Relaxed surfaces of Zn2SbNi3O8 (P4332)

Miller indices refer to the conventional cell with roughly a = 8.4 Å. A slab's termination, or an adsorbate's site, needn't be the most stable one. Unless it was free, the lattice is the bulk crystal's, which may come from another functional.

A (100) slab (24 Ni, 64 O, 8 Sb and 16 Zn atoms, net moment 4 μB), relaxed in r2SCAN:
112
Lattice="8.3584 0 0 0 8.3642 0 0 0 31.3036" pbc="T T F"
O 5.53 1.202 8.023
O 0.924 0.879 8.146
O 3.367 3.176 8.072
O 5.177 5.132 8.064
O 7.539 7.551 8.113
Ni 3.144 5.197 8.243
O 2.898 7.173 8.202
Zn 4.361 8.198 8.218
Ni 7.437 1.028 8.292
O 7.248 2.935 8.283
Sb 5.297 3.218 8.336
O 1.112 5.48 8.324
Ni 1.015 7.396 8.285
Zn 2.059 2.078 9.167
Zn 6.411 6.33 9.164
O 5.125 7.409 10.171
O 7.258 1.1 10.276
O 5.292 3.064 10.266
Sb 1.014 5.208 10.279
O 3.018 5.253 10.279
O 1.102 7.207 10.309
Ni 3.123 7.276 10.342
O 3.209 0.987 10.43
Ni 5.325 1.015 10.417
Ni 7.351 3.063 10.407
O 1.021 3.239 10.375
O 7.402 5.146 10.365
Zn 8.334 0.01 11.403
Zn 4.22 4.22 11.453
O 0.887 5.182 12.303
O 5.112 0.962 12.402
Sb 3.119 1.058 12.434
O 7.359 3.306 12.4
Ni 5.215 7.268 12.374
O 3.196 7.425 12.404
O 3.068 3.039 12.516
Ni 0.999 3.149 12.526
Ni 7.27 5.19 12.45
O 5.384 5.29 12.544
O 1.146 1.113 12.55
O 7.251 7.167 12.572
Zn 6.273 2.147 13.508
Zn 2.078 6.208 13.532
O 3.091 1.209 14.45
O 1.208 3.102 14.525
Ni 5.173 5.235 14.529
O 7.248 5.337 14.534
O 5.326 7.272 14.52
O 7.368 0.941 14.644
Ni 3.093 3.181 14.59
O 3.17 5.063 14.65
Sb 7.31 7.321 14.582
O 0.937 7.386 14.632
Ni 1.046 1.098 14.651
O 5.072 3.188 14.715
Zn 0.056 4.19 15.645
Zn 4.124 0.008 15.659
O 7.466 7.37 16.589
O 1.009 0.881 16.654
Sb 5.227 3.138 16.722
O 3.242 3.204 16.672
O 5.17 5.123 16.659
Ni 3.133 5.28 16.653
Ni 1.086 7.363 16.714
Ni 7.364 1.053 16.775
O 5.289 1.155 16.769
O 7.212 3.09 16.783
O 2.971 7.285 16.779
O 1.088 5.391 16.854
Zn 2.102 2.026 17.772
Zn 6.264 6.329 17.795
O 5.286 2.985 18.732
O 7.153 1.108 18.76
O 3.033 5.295 18.754
O 1.112 7.221 18.788
Ni 3.18 7.331 18.778
Ni 5.268 1.008 18.853
Ni 7.322 3.086 18.93
O 0.983 3.243 18.899
O 7.425 5.144 18.902
Sb 1.06 5.24 18.87
O 5.178 7.488 18.903
O 3.293 0.999 19.001
Zn 8.318 0.038 19.85
Zn 4.203 4.192 19.901
O 5.135 0.963 20.939
O 0.97 5.169 20.873
Ni 7.212 5.197 20.886
Ni 5.186 7.245 20.897
O 3.158 7.421 20.929
Sb 3.165 1.026 21.025
O 1.162 1.071 21.025
O 3.077 3.025 20.995
Ni 1.056 3.094 20.962
O 5.28 5.282 21.028
O 7.246 7.247 21.038
O 7.413 3.226 21.133
Zn 6.127 2.148 22.14
Zn 2.12 6.26 22.136
O 3.067 1.298 22.98
Ni 3.164 3.214 23.019
Ni 5.101 5.21 23.012
O 5.29 7.117 23.02
Sb 7.241 7.4 22.968
Ni 1.035 1.015 23.061
O 1.281 2.991 23.101
Zn 8.176 4.016 23.085
O 7.36 0.95 23.24
O 4.998 3.369 23.191
O 3.255 5.061 23.157
O 0.813 7.359 23.231
O 7.008 5.385 23.28

A (100) slab (24 Ni, 64 O, 8 Sb and 16 Zn atoms, net moment 2 μB), relaxed in r2SCAN with the first 56 atoms held:
112
Lattice="8.3584 0 0 0 8.3642 0 0 0 30.4071" pbc="T T F"
Zn 8.305 0.001 11.403
Zn 4.233 4.183 11.433
O 5.121 0.977 12.431
O 7.351 3.3 12.417
O 0.889 5.181 12.358
Ni 5.22 7.272 12.425
O 3.191 7.427 12.426
Sb 3.135 1.049 12.482
O 1.15 1.103 12.538
O 3.065 3.034 12.534
Ni 0.993 3.137 12.549
Ni 7.269 5.183 12.484
O 5.383 5.272 12.553
O 7.264 7.16 12.611
Zn 6.273 2.142 13.534
Zn 2.094 6.222 13.565
O 3.085 1.204 14.488
O 1.204 3.092 14.546
Ni 3.089 3.181 14.615
Ni 5.172 5.227 14.55
O 7.245 5.331 14.565
O 5.329 7.261 14.561
Sb 7.314 7.315 14.617
O 7.37 0.937 14.673
Ni 1.04 1.092 14.674
O 5.068 3.183 14.741
O 3.172 5.064 14.682
O 0.942 7.387 14.668
Zn 0.054 4.181 15.666
Zn 4.125 8.363 15.696
O 7.47 7.366 16.622
O 1.007 0.882 16.68
Sb 5.224 3.133 16.746
O 3.237 3.205 16.694
O 5.168 5.119 16.689
Ni 3.139 5.274 16.689
Ni 1.09 7.364 16.747
Ni 7.366 1.045 16.812
O 5.293 1.149 16.797
O 7.209 3.079 16.801
O 2.975 7.274 16.816
O 1.094 5.387 16.874
Zn 2.086 2.04 17.797
Zn 6.265 6.324 17.828
O 7.154 1.09 18.81
O 5.274 2.978 18.751
O 3.029 5.285 18.824
O 1.114 7.216 18.829
Ni 3.186 7.319 18.813
Ni 5.269 1.001 18.878
Ni 7.318 3.09 18.937
O 0.988 3.245 18.937
Sb 1.044 5.231 18.88
O 7.417 5.159 18.931
O 5.187 7.482 18.945
O 3.291 0.999 19.004
Zn 7.691 5.078 7.703
O 7.149 3.234 7.94
O 7.432 6.998 7.891
O 1.007 0.93 8.048
O 5.507 1.269 7.954
Zn 4.254 8.357 7.979
O 3.315 3.174 8.051
O 5.164 5.14 8.06
Ni 7.528 1.093 8.229
Ni 3.167 5.199 8.248
O 2.998 7.157 8.213
Sb 5.221 3.218 8.298
Ni 1.012 7.394 8.262
O 1.169 5.248 8.357
Zn 2.029 2.048 9.186
Zn 6.27 6.447 9.337
O 7.264 1.097 10.2
O 5.329 3.058 10.221
O 3.041 5.257 10.293
O 1.087 7.178 10.29
Ni 3.136 7.308 10.332
Ni 5.318 1.011 10.418
O 1.013 3.226 10.431
O 7.423 5.123 10.353
Sb 1.054 5.2 10.353
O 5.115 7.421 10.402
O 3.223 1.006 10.465
Ni 7.359 3.05 10.451
Zn 8.302 0 19.884
Zn 4.227 4.175 19.943
O 0.881 5.184 20.907
Ni 5.199 7.259 20.943
Sb 3.155 1.033 21.018
O 5.129 0.98 21.003
O 1.144 1.088 21.004
O 3.057 3.025 21.005
O 7.344 3.295 20.95
Ni 7.274 5.163 21.007
O 5.405 5.265 21.017
O 7.266 7.139 21.042
O 3.171 7.421 20.951
Ni 0.983 3.132 21.087
Zn 6.214 2.256 22.186
Zn 2.101 6.259 22.196
Ni 1.021 1.097 23.033
O 2.925 1.266 22.999
O 1.229 2.961 23.01
Ni 3.124 3.208 23.018
Ni 5.161 5.217 23.013
O 5.307 7.127 23.033
Sb 7.283 7.332 22.996
O 7.437 0.938 23.122
O 3.286 5.064 23.115
O 7.082 5.353 23.119
O 4.983 3.367 23.187
O 0.878 7.496 23.201

A (211) slab (36 Ni, 96 O, 12 Sb and 24 Zn atoms, net moment 0.6 μB), relaxed in r2SCAN:
168
Lattice="11.8247 0 0 0.0082 14.5782 0 0 0 24.7242" pbc="T T F"
O 5.901 12.681 7.189
O 11.731 12.65 7.284
O 2.977 12.765 7.314
Ni 8.871 2.087 7.406
O 8.966 12.795 7.449
Ni 11.79 9.24 7.65
Zn 5.852 14.528 7.619
Zn 0.115 14.455 7.676
O 7.555 0.785 7.922
O 4.439 7.887 7.88
O 7.376 7.924 7.929
O 10.215 0.828 7.994
O 10.539 7.923 7.986
O 1.276 7.977 8.019
Ni 7.402 11.686 8.124
Ni 10.37 11.743 8.148
Ni 1.448 11.81 8.132
Sb 4.432 11.776 8.146
O 1.592 0.807 8.247
O 4.29 0.814 8.191
O 8.921 3.258 8.814
Sb 5.903 7.198 8.849
Zn 2.932 8.586 8.824
Zn 8.917 8.678 8.806
O 2.958 10.617 8.821
O 5.859 10.641 8.806
O 11.772 10.674 8.788
Ni 0.018 6.966 8.895
O 8.969 10.669 8.863
Ni 2.9 14.238 8.893
Sb 8.887 14.157 8.877
O 5.912 3.226 9.049
O 0.139 3.125 9.104
O 2.96 3.234 9.057
Zn 2.941 5.112 9.229
Zn 8.817 5.1 9.178
Ni 1.49 2.077 9.724
Sb 4.448 2.131 9.677
Ni 10.412 2.141 9.695
O 4.637 5.823 9.709
O 1.29 5.853 9.718
O 7.194 5.851 9.738
O 4.294 13.035 9.67
O 7.463 13.024 9.692
O 1.641 13.052 9.68
Ni 7.409 2.167 9.796
O 10.487 5.851 9.778
O 10.26 13.001 9.752
O 8.887 0.885 10.37
O 2.95 1.015 10.476
Ni 0.057 4.479 10.511
O 5.873 1.001 10.575
Ni 5.942 4.543 10.634
O 11.78 8.03 10.638
O 5.845 8.072 10.613
Ni 8.826 11.735 10.618
O 0.023 1.01 10.691
O 8.884 8.079 10.747
Zn 5.942 10.041 10.689
Zn 11.792 10.001 10.654
Ni 2.902 11.9 10.708
Zn 0.084 13.63 10.694
O 2.991 8.138 10.797
Zn 5.881 13.639 10.775
Ni 1.502 6.897 11.442
O 1.39 3.227 11.46
O 4.602 3.173 11.452
O 7.253 3.211 11.5
O 10.468 3.241 11.453
Ni 4.422 6.914 11.498
Ni 7.346 6.975 11.535
Sb 10.329 6.956 11.491
O 1.582 10.626 11.577
O 4.279 10.647 11.563
O 7.501 10.653 11.591
O 10.237 10.664 11.634
O 5.857 5.846 12.158
O 11.785 5.797 12.175
Zn 3.017 0.303 12.337
Zn 8.83 0.361 12.294
O 8.893 5.849 12.295
O 3.004 5.857 12.289
Sb 0.011 2.106 12.352
Ni 5.963 2.111 12.356
Zn 3.013 3.918 12.379
Zn 8.834 3.859 12.41
Sb 2.949 9.4 12.355
Ni 8.781 9.4 12.364
O 3.015 12.935 12.427
O 8.896 12.949 12.425
O 11.785 12.998 12.543
O 5.824 12.966 12.564
O 10.24 8.13 13.092
O 1.58 8.186 13.143
O 7.5 8.152 13.126
O 1.385 0.979 13.246
O 7.246 1.002 13.212
O 4.275 8.159 13.151
Ni 7.337 11.824 13.179
Sb 10.33 11.841 13.234
Ni 4.426 11.881 13.219
O 4.601 1.05 13.267
O 10.46 0.982 13.256
Ni 1.5 11.901 13.274
Zn 5.876 5.16 13.942
O 3.012 10.679 13.913
O 0.026 3.199 14.021
Zn 0.085 5.165 14.028
Ni 2.897 6.908 14.011
Zn 5.937 8.755 14.025
O 8.892 10.718 13.98
O 5.875 3.218 14.143
Ni 8.821 7.071 14.109
Zn 11.789 8.793 14.084
O 5.836 10.733 14.102
O 11.789 10.772 14.083
Ni 5.943 14.263 14.093
O 2.947 3.208 14.241
Ni 0.063 14.324 14.215
O 8.891 3.326 14.337
Ni 7.408 2.044 14.912
O 10.489 12.953 14.942
Ni 1.484 2.139 14.992
Sb 4.443 2.097 15.039
Ni 10.406 2.081 15.006
O 1.632 5.761 15.04
O 4.291 5.771 15.044
O 7.459 5.767 15.023
O 10.258 5.786 14.966
O 1.298 12.95 14.996
O 4.639 12.979 15.006
O 7.196 12.957 14.974
Zn 2.946 13.692 15.489
Zn 8.819 13.715 15.533
O 0.12 1.089 15.61
O 2.951 0.993 15.66
O 5.904 0.989 15.664
Ni 2.89 4.567 15.827
Sb 8.882 4.634 15.831
Ni 0.026 11.841 15.823
O 8.918 0.981 15.902
O 8.958 8.132 15.867
O 11.751 8.13 15.94
O 2.956 8.195 15.918
O 5.856 8.161 15.91
Zn 8.933 10.121 15.92
Zn 2.95 10.218 15.892
Sb 5.912 11.608 15.869
O 1.582 3.424 16.465
O 4.293 3.404 16.528
Ni 1.443 6.981 16.612
Sb 4.428 7.025 16.57
Ni 10.354 7.048 16.58
Ni 7.396 7.108 16.588
O 10.217 3.382 16.716
O 1.3 10.848 16.695
O 10.553 10.881 16.733
O 7.555 3.426 16.787
O 4.451 10.924 16.843
O 7.389 10.887 16.785
Zn 0.104 4.35 17.052
Zn 5.847 4.273 17.093
Ni 0.004 9.581 17.083
Ni 8.872 2.141 17.335
O 8.956 5.989 17.264
O 2.982 6.028 17.408
O 5.899 6.119 17.526
O 11.716 6.151 17.459

A (110) slab (24 Ni, 64 O, 8 Sb and 16 Zn atoms), relaxed in r2SCAN:
112
Lattice="8.3584 0 0 0 11.9441 0 0 0 26.3818" pbc="T T F"
O 7.074 0.228 7.197
O 2.985 3.168 7.254
Ni 1.106 3.283 7.342
Ni 5.383 0.232 7.426
O 3.462 0.256 7.367
O 2.997 6.271 7.381
Ni 3.104 4.801 8.509
Zn 8.3 0.166 8.62
Sb 3.126 1.741 8.61
O 1.112 1.805 8.605
O 1.001 4.603 8.641
Ni 3.1 7.593 8.618
O 5.156 1.675 8.709
O 5.162 4.881 8.721
O 1.124 7.861 8.743
O 5.149 10.842 8.69
O 5.107 7.667 8.812
O 1.183 10.65 8.784
Ni 3.153 10.776 8.751
Zn 0.244 6.246 9.031
Zn 6.047 9.257 9.039
Zn 6.012 3.301 9.14
O 3.108 3.209 9.967
O 3.067 9.235 10.042
O 3.205 0.351 10.085
O 3.226 6.22 10.099
Sb 5.217 6.226 10.135
Sb 1.067 9.247 10.121
Ni 5.223 0.226 10.244
Ni 1.085 3.311 10.205
O 7.204 6.258 10.322
O 7.442 9.221 10.301
O 7.28 0.236 10.426
O 7.427 3.197 10.378
O 5.298 4.864 11.617
O 1.014 7.906 11.637
O 0.909 10.608 11.635
Zn 2.108 0.248 11.738
O 5.369 1.723 11.709
Sb 7.361 1.752 11.743
O 0.977 1.861 11.705
Zn 4.094 3.283 11.684
Zn 2.095 6.24 11.722
O 5.279 7.532 11.706
Zn 4.243 9.241 11.669
Ni 7.296 10.711 11.738
O 5.401 10.81 11.718
O 1.032 4.61 11.769
Ni 7.374 4.81 11.765
Ni 7.334 7.768 11.781
O 7.37 9.344 13.026
O 7.269 0.333 13.114
O 7.495 3.241 13.088
O 7.164 6.266 13.109
Ni 5.193 0.27 13.17
Ni 1.106 3.343 13.179
Ni 5.285 6.246 13.196
Ni 1.014 9.319 13.205
O 3.191 0.245 13.349
O 2.984 3.323 13.267
O 3.316 6.349 13.288
O 3.089 9.256 13.261
Ni 3.155 1.821 14.594
Ni 3.195 4.78 14.61
O 5.211 4.98 14.607
Sb 3.182 7.837 14.632
Zn 6.288 9.341 14.638
Ni 3.117 10.822 14.637
Zn 0.064 0.348 14.706
O 5.194 1.684 14.738
O 1.099 2.057 14.67
Zn 6.274 3.35 14.654
Zn 8.273 6.306 14.691
O 5.156 7.728 14.671
O 1.189 7.866 14.666
O 1.222 10.724 14.658
O 5.089 10.925 14.74
O 1.119 4.725 14.758
O 3.101 9.353 15.949
O 3.247 6.392 15.997
O 3.263 0.368 16.074
O 3.025 3.332 16.053
Ni 1.044 9.363 16.132
Sb 1.038 3.363 16.24
Ni 5.264 6.278 16.171
Sb 5.247 0.343 16.255
O 7.246 0.354 16.334
O 7.405 3.37 16.276
O 7.384 9.238 16.29
O 7.287 6.38 16.408
Zn 1.832 6.288 17.235
Zn 1.867 0.332 17.337
Zn 4.423 3.343 17.344
O 5.303 1.729 17.632
O 0.928 1.922 17.563
Ni 7.332 10.757 17.625
O 5.362 10.884 17.592
O 0.983 4.708 17.655
O 5.181 4.986 17.734
O 0.976 7.915 17.667
O 0.97 10.691 17.686
Ni 7.279 1.996 17.757
O 5.291 7.785 17.771
Sb 7.305 7.848 17.765
Zn 4.121 9.424 17.755
Ni 7.284 4.788 17.867
Ni 1.204 9.357 18.95
O 7.176 3.318 18.995
Ni 5.285 6.306 19.034
O 7.641 9.333 19.009
O 7.164 6.421 19.121
O 2.895 9.361 19.178

A (210) slab (36 Ni, 96 O, 12 Sb and 24 Zn atoms), relaxed in r2SCAN:
168
Lattice="8.3584 0 0 0 18.7761 0 0 0 26.2535" pbc="T T F"
O 7.546 18.134 7.181
O 7.508 2.381 7.947
O 5.01 6.927 7.858
O 1.227 7.237 7.936
O 6.99 11.666 7.872
O 5.534 16.62 7.925
Ni 3.036 6.944 8.029
O 0.869 16.243 7.953
Ni 7.384 16.482 8.008
Ni 1.007 2.543 8.11
O 3.391 11.784 8.111
Ni 5.316 11.691 8.15
Zn 4.228 15.502 8.231
Zn 5.981 8.394 8.604
Sb 7.316 0.559 8.665
O 3.3 5.105 8.654
O 7.447 14.763 8.729
Zn 1.759 17.717 8.743
O 1.056 0.733 8.828
O 5.376 0.555 8.87
O 7.138 5.199 8.941
Sb 5.223 5.281 8.923
O 1.143 9.889 8.931
Ni 3.097 9.96 8.938
O 5.077 10.007 8.892
O 2.854 14.545 8.899
Ni 0.908 14.703 8.924
Zn 8.267 11.336 9.208
Sb 0.987 8.079 9.64
Zn 4.342 1.835 9.716
O 3.04 8.095 9.709
O 1.069 12.927 9.74
Ni 5.253 17.517 9.733
O 7.32 17.601 9.716
O 1.064 3.27 9.829
Ni 7.357 3.413 9.812
O 5.296 3.479 9.769
O 7.363 8.014 9.839
Sb 3.069 12.733 9.795
O 5.099 12.771 9.764
O 3.24 17.405 9.844
Zn 6.379 14.245 10.248
Zn 2.115 4.838 10.263
O 7.525 1.513 10.545
Ni 1.074 1.551 10.737
O 5.221 6.043 10.738
O 0.98 6.358 10.73
O 3.164 10.962 10.708
O 1.086 15.506 10.742
Ni 7.318 6.17 10.804
Ni 5.193 10.833 10.782
Ni 3.054 15.639 10.782
O 5.169 15.714 10.818
O 2.937 1.488 10.882
O 7.236 10.805 10.928
Zn 4.184 7.667 11.277
Zn 0.006 16.999 11.257
O 3.057 13.708 11.516
O 7.141 4.342 11.607
O 0.847 8.893 11.552
Ni 3.138 18.414 11.629
Ni 5.267 4.304 11.738
Ni 7.258 8.984 11.697
Ni 1.032 13.801 11.75
O 5.178 18.315 11.71
O 1.088 18.599 11.748
O 3.289 4.355 11.823
O 5.372 9.099 11.769
O 7.361 13.63 11.834
Zn 6.343 1.106 12.121
Zn 2.035 10.331 12.236
O 7.329 7.28 12.492
Ni 3.168 2.45 12.613
O 5.195 2.623 12.593
Ni 0.985 7.19 12.647
Sb 5.235 16.544 12.63
O 3.25 16.584 12.57
O 1.083 2.34 12.659
O 5.324 11.764 12.65
Sb 7.308 11.828 12.653
O 0.932 11.917 12.664
O 3.054 7.101 12.754
O 7.206 16.52 12.763
Zn 8.285 3.882 13.114
Zn 4.106 13.252 13.135
O 3.027 0.613 13.485
O 7.233 10.033 13.495
Sb 1.055 0.59 13.619
O 5.111 5.217 13.585
Sb 3.129 5.305 13.596
O 1.144 5.369 13.599
Ni 5.165 9.944 13.602
Ni 7.347 14.684 13.636
O 5.263 14.794 13.59
O 7.429 0.549 13.679
O 1.016 14.51 13.655
O 3.15 9.854 13.757
Zn 6.215 6.802 14.013
Zn 2.164 16.027 14.128
O 3.181 3.503 14.415
O 7.469 12.779 14.426
Ni 5.211 3.332 14.499
O 1.193 8.034 14.48
Ni 1.088 12.83 14.511
O 5.268 17.311 14.501
O 0.999 17.595 14.539
Ni 3.078 8.15 14.551
O 2.962 12.792 14.642
Ni 7.317 17.496 14.62
O 7.237 3.426 14.733
O 5.026 8.24 14.697
Zn 4.185 0.135 14.992
Zn 0.005 9.466 14.972
O 3.057 6.329 15.321
O 0.99 1.42 15.431
Ni 3.139 10.964 15.445
O 7.116 15.646 15.366
Ni 7.233 1.495 15.466
O 5.265 1.628 15.507
O 7.344 6.171 15.541
Ni 1.014 6.3 15.467
O 5.159 10.776 15.519
O 1.041 11.091 15.51
Ni 5.253 15.583 15.512
O 3.346 15.62 15.704
Zn 2.2 2.889 16.001
Zn 6.294 12.295 15.986
O 3.184 9.119 16.41
Ni 3.178 13.72 16.436
O 5.243 13.864 16.42
O 7.42 18.505 16.405
O 5.248 4.206 16.509
O 0.92 4.363 16.485
Sb 7.248 4.401 16.454
O 7.219 9.039 16.54
O 1.117 13.655 16.479
Zn 0.163 15.298 16.533
O 3.141 18.308 16.533
Ni 1.073 18.392 16.516
Sb 5.166 9.054 16.608
Zn 4.088 5.797 17.041
Ni 5.088 2.431 17.325
O 5.323 7.244 17.317
Ni 7.276 7.174 17.311
Sb 1.044 11.853 17.326
O 2.958 11.935 17.308
O 7.033 2.588 17.35
O 0.898 7.126 17.356
O 5.235 16.401 17.42
O 1.197 16.579 17.379
O 3.268 2.371 17.52
Zn 5.938 18.193 17.506
Zn 1.802 8.739 17.645
O 7.479 12.029 17.595
Sb 3.136 16.575 17.584
Zn 0.049 1.632 18.018
O 7.57 5.35 18.138
Ni 1.136 5.442 18.099
Ni 5.186 14.591 18.139
Ni 3.205 0.651 18.241
Ni 7.215 10.19 18.22
O 1.354 0.513 18.323
O 5.048 0.89 18.296
O 5.406 9.897 18.313
O 3.329 14.752 18.302
O 2.811 5.468 18.377
O 0.831 10.206 18.391
O 3.367 17.775 19.068
